Relaxed structures: Fd-3m Si(110) on Ia-3 Sc2O3(110)

6 cells of Si(110) on 2 of Sc2O3(110), with [1-1-1] along [001]; the film is strained by +4.6% and +4.6% in the plane and −2.0% along its normal. The learned potential PET-MAD placed the film on the substrate, for up to three pairs of terminations. DFT then relaxed up to 6 Å on each side of the interface, with the rest of the substrate held and the rest of the film rigid, and the same atoms of each slab alone.

The strained slab of Fd-3m Si(110) alone (H12Si144), relaxed in r2SCAN+rVV10:
156
Lattice="5.6819 8.0354 0 -11.3638 8.0354 0 0 0 35.84" pbc="T T F"
Si -4.176 3.397 6.958
Si 1.506 3.396 6.96
Si -9.86 7.414 6.958
Si -4.177 7.415 6.958
Si 1.505 7.415 6.958
Si -4.176 11.432 6.959
Si -3.117 5.406 7.57
Si 2.565 5.405 7.571
Si -8.799 9.422 7.571
Si -3.115 9.423 7.569
Si 2.566 9.423 7.569
Si -3.117 13.441 7.571
Si -1.22 1.392 8.848
Si 0.072 3.401 8.827
Si -6.903 5.41 8.85
Si -1.221 5.41 8.849
Si -5.61 7.419 8.826
Si 0.072 7.419 8.826
Si -1.22 9.428 8.848
Si -5.61 11.436 8.826
Si 0.072 11.437 8.825
Si -6.904 13.444 8.85
Si -5.612 15.453 8.826
Si -6.904 9.427 8.85
Si -4.197 3.395 10.709
Si 1.487 3.395 10.71
Si -2.826 5.404 10.681
Si 2.855 5.406 10.682
Si -9.879 7.41 10.709
Si -4.197 7.412 10.709
Si 1.486 7.414 10.71
Si -8.51 9.42 10.682
Si -2.825 9.421 10.681
Si 2.856 9.424 10.681
Si -4.197 11.428 10.71
Si -2.827 13.438 10.682
Si -1.359 1.387 12.584
Si 0.022 3.396 12.584
Si -7.041 5.405 12.584
Si -1.359 5.405 12.584
Si -5.66 7.414 12.584
Si 0.022 7.414 12.584
Si -7.041 9.423 12.584
Si -1.359 9.423 12.584
Si -5.66 11.432 12.584
Si 0.022 11.432 12.584
Si -7.041 13.44 12.584
Si -5.66 15.45 12.584
Si -4.2 3.396 14.466
Si 1.482 3.396 14.466
Si -2.819 5.405 14.465
Si 2.863 5.405 14.465
Si -9.882 7.414 14.466
Si -4.2 7.414 14.466
Si 1.482 7.414 14.466
Si -8.501 9.423 14.465
Si -2.819 9.423 14.465
Si 2.863 9.423 14.465
Si -4.2 11.431 14.466
Si -2.819 13.441 14.465
Si -1.359 1.387 16.347
Si 0.022 3.396 16.347
Si -7.041 5.405 16.347
Si -1.359 5.405 16.347
Si -5.66 7.414 16.347
Si 0.022 7.414 16.347
Si -7.041 9.423 16.347
Si -1.359 9.423 16.347
Si -5.66 11.432 16.347
Si 0.022 11.432 16.347
Si -7.041 13.44 16.347
Si -5.66 15.45 16.347
Si -4.2 3.396 18.229
Si 1.482 3.396 18.229
Si -2.819 5.405 18.229
Si 2.863 5.405 18.229
Si -9.882 7.414 18.229
Si -4.2 7.414 18.229
Si 1.482 7.414 18.229
Si -8.501 9.423 18.229
Si -2.819 9.423 18.229
Si 2.863 9.423 18.229
Si -4.2 11.431 18.229
Si -2.819 13.441 18.229
Si -1.359 1.387 20.111
Si 0.022 3.396 20.11
Si -7.041 5.405 20.111
Si -1.359 5.405 20.111
Si -5.66 7.414 20.11
Si 0.022 7.414 20.11
Si -7.041 9.423 20.111
Si -1.359 9.423 20.111
Si -5.66 11.432 20.11
Si 0.022 11.432 20.11
Si -7.041 13.44 20.111
Si -5.66 15.45 20.11
Si -4.2 3.396 21.992
Si 1.482 3.396 21.992
Si -2.819 5.405 21.992
Si 2.863 5.405 21.992
Si -9.882 7.414 21.992
Si -4.2 7.414 21.992
Si 1.482 7.414 21.992
Si -8.501 9.423 21.992
Si -2.819 9.423 21.992
Si 2.863 9.423 21.992
Si -4.2 11.431 21.992
Si -2.819 13.441 21.992
Si -1.359 1.394 23.871
Si 0.022 3.403 23.871
Si -7.041 5.412 23.871
Si -1.359 5.412 23.871
Si -5.66 7.421 23.871
Si 0.022 7.421 23.871
Si -7.041 9.43 23.871
Si -1.36 9.43 23.871
Si -5.66 11.438 23.871
Si 0.022 11.438 23.871
Si -7.041 13.447 23.871
Si -5.66 15.456 23.871
Si -4.189 3.406 25.745
Si 1.493 3.406 25.745
Si -2.83 5.415 25.746
Si 2.852 5.415 25.746
Si -9.871 7.424 25.745
Si -4.189 7.424 25.745
Si 1.493 7.424 25.745
Si -8.512 9.433 25.746
Si -2.83 9.433 25.746
Si 2.852 9.433 25.746
Si -4.189 11.442 25.745
Si -2.83 13.45 25.746
Si -1.324 1.402 27.565
Si -0.013 3.411 27.565
Si -7.006 5.42 27.565
Si -1.324 5.42 27.565
Si -5.695 7.429 27.565
Si -0.013 7.429 27.565
Si -7.006 9.437 27.565
Si -1.324 9.438 27.565
Si -5.695 11.446 27.565
Si -0.013 11.446 27.565
Si -7.006 13.455 27.565
Si -5.695 15.464 27.565
H 0.752 3.411 28.85
H -2.089 5.42 28.851
H 3.593 5.42 28.851
H -4.93 7.429 28.85
H 0.752 7.429 28.85
H -7.771 9.438 28.851
H -2.089 9.438 28.851
H 3.593 9.438 28.851
H -4.93 11.447 28.85
H 0.752 11.447 28.85
H -2.089 13.455 28.851
H -4.93 15.464 28.85

The interface (H12O144Sc96Si144), relaxed in r2SCAN+rVV10:
396
Lattice="5.6819 8.0354 0 -11.3638 8.0354 0 0 0 57.6" pbc="T T F"
O -3.457 3.939 7.113
O -6.298 11.974 7.113
O -0.845 1.969 7.194
O -3.686 10.005 7.194
O -5.919 6.439 7.328
O 2.603 6.439 7.328
O -8.202 9.745 7.346
O 0.32 9.745 7.346
Sc 1.154 2.233 7.367
Sc -1.688 10.268 7.367
Sc -1.477 3.997 7.536
Sc -7.118 8.003 7.549
Sc 1.405 8.003 7.549
Sc -4.318 12.033 7.536
O 0.702 4.106 7.675
Sc -4.03 5.791 7.702
O -1.932 6.009 7.696
O -2.139 12.142 7.675
Sc -6.871 13.826 7.702
O -4.773 14.044 7.696
Sc -6.973 10.88 8.706
Sc 1.55 10.88 8.706
O -8.107 7.025 8.942
O 0.416 7.025 8.942
Sc -6.882 5.304 9.016
Sc 1.641 5.304 9.016
O -6.138 8.913 9
O 2.385 8.913 9
O -10.431 9.222 9.022
O -1.908 9.222 9.022
Sc -1.226 1.265 9.099
Sc -4.067 9.301 9.099
O -4.878 4.728 9.245
O -7.719 12.763 9.245
O -2.062 3.25 9.303
Sc -1.66 7.117 9.349
O -3.774 7.262 9.259
O 4.749 7.262 9.259
O -4.903 11.286 9.303
Sc -4.501 15.153 9.349
O 0.826 4.019 10.506
O -2.015 12.054 10.506
Sc -7.327 8.178 10.643
Sc 1.195 8.178 10.643
O -7.861 10.264 10.58
O 0.662 10.264 10.58
O -2.176 5.679 10.79
O -5.017 13.715 10.79
Sc 1.421 2.01 10.88
Sc -4.273 6.023 10.864
Sc 4.25 6.023 10.864
O -6.356 6.352 10.905
O 2.167 6.352 10.905
Sc -1.42 10.045 10.88
O -0.673 1.783 11.105
Sc -1.213 3.865 11.104
O -3.514 9.818 11.105
Sc -4.054 11.9 11.104
O -9.325 8.019 11.175
O -0.803 8.019 11.175
Sc -6.9 4.879 12.327
Sc 1.623 4.879 12.327
O -3.659 7.308 12.412
O 4.864 7.308 12.412
O -6.5 8.759 12.417
O 2.023 8.759 12.417
O -4.743 4.787 12.485
O -7.584 12.823 12.485
Sc -1.623 6.744 12.575
Sc -7.305 10.762 12.575
Sc 1.218 10.762 12.575
Sc -4.464 14.78 12.575
O 1.902 2.818 12.734
O -2.428 3.15 12.665
O -0.413 5.013 12.739
O -0.939 10.853 12.734
O -5.269 11.186 12.665
O -3.254 13.048 12.739
Sc -1.623 1.148 12.824
Sc -4.464 9.183 12.824
O -9.194 7.935 13.993
O -0.671 7.935 13.993
O -6.621 5.987 14.067
O 1.902 5.987 14.067
Sc -4.464 6.17 14.067
Sc 4.059 6.17 14.067
O -0.413 2.155 14.241
O -3.254 10.191 14.241
Sc -1.421 4.018 14.315
Sc -7.102 8.035 14.315
Sc 1.42 8.035 14.315
Sc -4.261 12.053 14.315
O -2.428 5.88 14.389
O -5.269 13.916 14.389
O -5.011 8.136 14.637
O 3.512 8.136 14.637
Sc -9.741 9.901 14.563
Sc -1.218 9.901 14.563
O -7.584 10.084 14.563
O 0.939 10.084 14.563
Sc -9.741 6.888 15.806
Sc -1.218 6.888 15.806
O -2.428 3.023 15.891
O -4.743 5.217 15.896
O -5.269 11.058 15.891
O -7.584 13.253 15.896
O -0.413 4.885 15.965
O -3.254 12.921 15.965
Sc -1.218 1.291 16.055
O 1.902 3.248 16.145
Sc -6.9 5.309 16.055
Sc 1.623 5.309 16.055
Sc -4.059 9.327 16.055
O -0.939 11.283 16.145
O -7.705 7.311 16.213
O 0.818 7.311 16.213
O -10.546 8.762 16.218
O -2.023 8.762 16.218
Sc -4.464 3.157 16.303
Sc -7.305 11.192 16.303
Sc -1.623 4.161 17.546
O -2.17 6.255 17.546
O -4.864 8.032 17.472
O 3.659 8.032 17.472
Sc -4.464 12.197 17.546
O -5.011 14.29 17.546
O -7.852 9.715 17.721
O 0.671 9.715 17.721
Sc 1.42 2.009 17.794
Sc -4.261 6.027 17.794
Sc 4.261 6.027 17.794
Sc -1.421 10.044 17.794
O -0.671 2.338 17.868
O -3.512 10.374 17.868
O -6.353 5.798 18.043
O 2.17 5.798 18.043
Sc -6.9 7.892 18.043
Sc 1.623 7.892 18.043
O -3.659 4.021 18.117
O -6.5 12.056 18.117
Sc -1.218 0.861 19.286
Sc -4.059 8.896 19.286
O 2.023 3.291 19.371
O -0.818 4.742 19.376
O -10.425 8.805 19.444
O -1.902 8.805 19.444
O -0.818 11.326 19.371
O -3.659 12.777 19.376
Sc -1.623 6.744 19.534
Sc -7.305 10.762 19.534
Sc 1.218 10.762 19.534
Sc -4.464 14.78 19.534
O -8.11 7.168 19.624
O 0.413 7.168 19.624
O -3.78 6.836 19.693
O 4.743 6.836 19.693
O -6.095 9.03 19.698
O 2.428 9.03 19.698
Sc -7.305 5.165 19.782
Sc 1.218 5.165 19.782
O -0.939 1.969 21.026
Sc 1.218 2.152 21.026
O -3.512 3.917 20.952
O -3.78 10.005 21.026
Sc -1.623 10.188 21.026
O -6.353 11.952 20.952
O -6.095 6.173 21.2
O 2.428 6.173 21.2
Sc -1.421 4.018 21.274
Sc -7.102 8.035 21.274
Sc 1.42 8.035 21.274
O -8.11 9.898 21.348
O 0.413 9.898 21.348
Sc -4.261 12.053 21.274
Sc -4.059 5.883 21.522
O -1.902 6.066 21.522
Sc -6.9 13.919 21.522
O -4.743 14.101 21.522
O 0.671 4.119 21.596
O -2.17 12.154 21.596
Sc -4.057 2.892 22.765
O 0.399 7.037 22.813
Sc -6.907 10.906 22.78
O -8.108 7.049 22.87
O -6.099 8.891 22.937
O 2.424 8.939 22.864
O -10.41 9.243 22.89
O -1.891 9.253 22.856
Sc -1.223 1.334 23.034
Sc -6.883 5.296 22.997
Sc 1.635 5.303 22.994
O -3.767 7.278 23.027
Sc -4.065 9.314 22.983
O -4.903 4.75 23.107
O 4.755 7.283 23.06
O -7.717 12.777 23.112
O -2.003 3.304 23.196
Sc -1.629 7.162 23.218
O -4.852 11.336 23.168
Sc -4.492 15.224 23.219
Sc 1.204 8.242 24.42
O 0.948 3.973 24.509
Sc -7.335 8.13 24.485
O -7.852 10.151 24.51
O 0.55 10.307 24.474
O -2.158 5.667 24.572
O -1.963 12.071 24.57
Sc -4.217 6.011 24.722
Sc 4.231 6.041 24.732
Sc -1.448 10.002 24.714
O -4.971 13.724 24.667
O -6.323 6.403 24.811
O 2.167 6.458 24.753
Sc -9.92 10.017 24.833
O -3.479 9.807 24.933
O -0.622 1.846 25.011
Sc -4.081 11.857 25.023
Sc -1.091 3.946 25.092
O -9.332 7.987 25.102
O -0.817 8.072 25.077
O 2.303 9.056 25.864
O -7.764 12.637 25.91
O -4.739 4.604 26.072
O -3.658 7.334 26.099
Sc -6.719 4.921 26.17
Sc 1.643 5.119 26.188
O 4.946 7.326 26.194
Sc -1.668 6.771 26.346
O -5.319 10.951 26.257
Sc -4.564 14.812 26.331
O -0.322 5.303 26.438
Sc -7.253 10.866 26.425
Sc -4.567 9.037 26.523
Sc 1.282 10.733 26.497
Sc 4.05 9.084 26.612
O -6.673 8.498 26.826
O -3.271 13.24 26.775
O -2.004 3.212 26.915
O -9.459 10.319 26.938
O -0.862 11.034 27.08
Si -7.461 7.984 28.28
Si -2.787 13.551 28.414
Si -8.983 9.938 28.536
Si -2.104 3.599 28.606
Si -1.603 11.307 28.605
Si -3.176 9.57 28.744
Si 2.437 5.756 28.756
Si -3.018 5.749 28.932
Si -1.725 7.716 28.858
Si 2.226 9.7 28.935
Si -7.615 11.835 28.947
Si 3.576 7.763 29.055
Si -0.422 3.669 30.347
Si -4.546 13.699 30.324
Si 0.96 1.686 30.411
Si -6.1 7.751 30.352
Si -4.755 5.704 30.457
Si 5.401 7.681 30.481
Si -4.669 9.701 30.535
Si -5.951 11.713 30.538
Si -0.321 11.662 30.549
Si 0.961 5.65 30.561
Si -0.342 7.637 30.706
Si 0.921 9.65 30.805
Si -1.828 3.674 32.315
Si -3.257 5.673 32.341
Si -7.514 7.722 32.306
Si -8.893 9.726 32.3
Si -3.2 13.746 32.317
Si 2.481 5.647 32.377
Si 3.882 7.641 32.357
Si -1.891 7.669 32.443
Si -3.218 9.693 32.397
Si -7.469 11.721 32.37
Si -1.861 11.723 32.362
Si 2.548 9.682 32.457
Si 1.015 1.664 34.25
Si -0.366 3.672 34.25
Si -4.667 5.682 34.25
Si 1.015 5.682 34.25
Si -6.048 7.69 34.25
Si -0.366 7.69 34.25
Si 5.316 7.69 34.25
Si -4.667 9.699 34.25
Si 1.015 9.699 34.25
Si -6.048 11.708 34.25
Si -0.366 11.708 34.25
Si -4.667 13.717 34.25
Si -1.826 3.673 36.131
Si -3.207 5.681 36.132
Si 2.475 5.681 36.132
Si -7.508 7.69 36.131
Si -1.826 7.691 36.131
Si 3.856 7.691 36.131
Si -8.889 9.699 36.132
Si -3.207 9.699 36.132
Si 2.475 9.699 36.132
Si -7.508 11.708 36.131
Si -1.826 11.708 36.131
Si -3.207 13.717 36.132
Si 1.015 1.664 38.013
Si -0.366 3.672 38.013
Si -4.667 5.682 38.013
Si 1.015 5.682 38.013
Si -6.048 7.69 38.013
Si -0.366 7.69 38.013
Si 5.316 7.69 38.013
Si -4.667 9.699 38.013
Si 1.015 9.699 38.013
Si -6.048 11.708 38.013
Si -0.366 11.708 38.013
Si -4.667 13.717 38.013
Si -1.826 3.673 39.895
Si -3.207 5.681 39.895
Si 2.475 5.681 39.895
Si -7.508 7.69 39.895
Si -1.826 7.691 39.895
Si 3.856 7.691 39.895
Si -8.889 9.699 39.895
Si -3.207 9.699 39.895
Si 2.475 9.699 39.895
Si -7.508 11.708 39.895
Si -1.826 11.708 39.895
Si -3.207 13.717 39.895
Si 1.015 1.664 41.776
Si -0.366 3.672 41.777
Si -4.667 5.682 41.776
Si 1.015 5.682 41.776
Si -6.048 7.69 41.777
Si -0.366 7.69 41.777
Si 5.316 7.69 41.777
Si -4.667 9.699 41.776
Si 1.015 9.699 41.776
Si -6.048 11.708 41.777
Si -0.366 11.708 41.777
Si -4.667 13.717 41.776
Si -1.826 3.673 43.658
Si -3.207 5.681 43.658
Si 2.475 5.681 43.658
Si -7.508 7.69 43.658
Si -1.826 7.691 43.658
Si 3.856 7.691 43.658
Si -8.889 9.699 43.658
Si -3.207 9.699 43.658
Si 2.475 9.699 43.658
Si -7.508 11.708 43.658
Si -1.826 11.708 43.658
Si -3.207 13.717 43.658
Si 1.016 1.67 45.537
Si -0.366 3.679 45.537
Si -4.666 5.688 45.537
Si 1.016 5.688 45.537
Si -6.048 7.697 45.537
Si -0.366 7.697 45.537
Si 5.316 7.697 45.537
Si -4.666 9.706 45.537
Si 1.016 9.706 45.537
Si -6.048 11.715 45.537
Si -0.366 11.715 45.537
Si -4.666 13.724 45.537
Si -1.837 3.683 47.412
Si -3.196 5.692 47.411
Si 2.486 5.692 47.411
Si -7.519 7.7 47.412
Si -1.837 7.7 47.412
Si 3.845 7.7 47.412
Si -8.878 9.709 47.411
Si -3.196 9.709 47.411
Si 2.486 9.709 47.411
Si -7.519 11.718 47.412
Si -1.837 11.718 47.412
Si -3.196 13.727 47.411
Si 0.98 1.678 49.231
Si -0.331 3.687 49.231
Si -4.702 5.696 49.231
Si 0.98 5.696 49.231
Si -6.013 7.705 49.231
Si -0.331 7.705 49.231
Si 5.351 7.705 49.231
Si -4.702 9.714 49.231
Si 0.98 9.714 49.231
Si -6.013 11.723 49.231
Si -0.331 11.723 49.231
Si -4.702 13.731 49.231
H -1.096 3.687 50.517
H -3.937 5.697 50.516
H 1.745 5.697 50.516
H -6.778 7.705 50.517
H -1.096 7.705 50.517
H 4.586 7.705 50.517
H -9.618 9.714 50.516
H -3.937 9.714 50.516
H 1.745 9.714 50.516
H -6.778 11.723 50.517
H -1.096 11.723 50.517
H -3.936 13.732 50.516
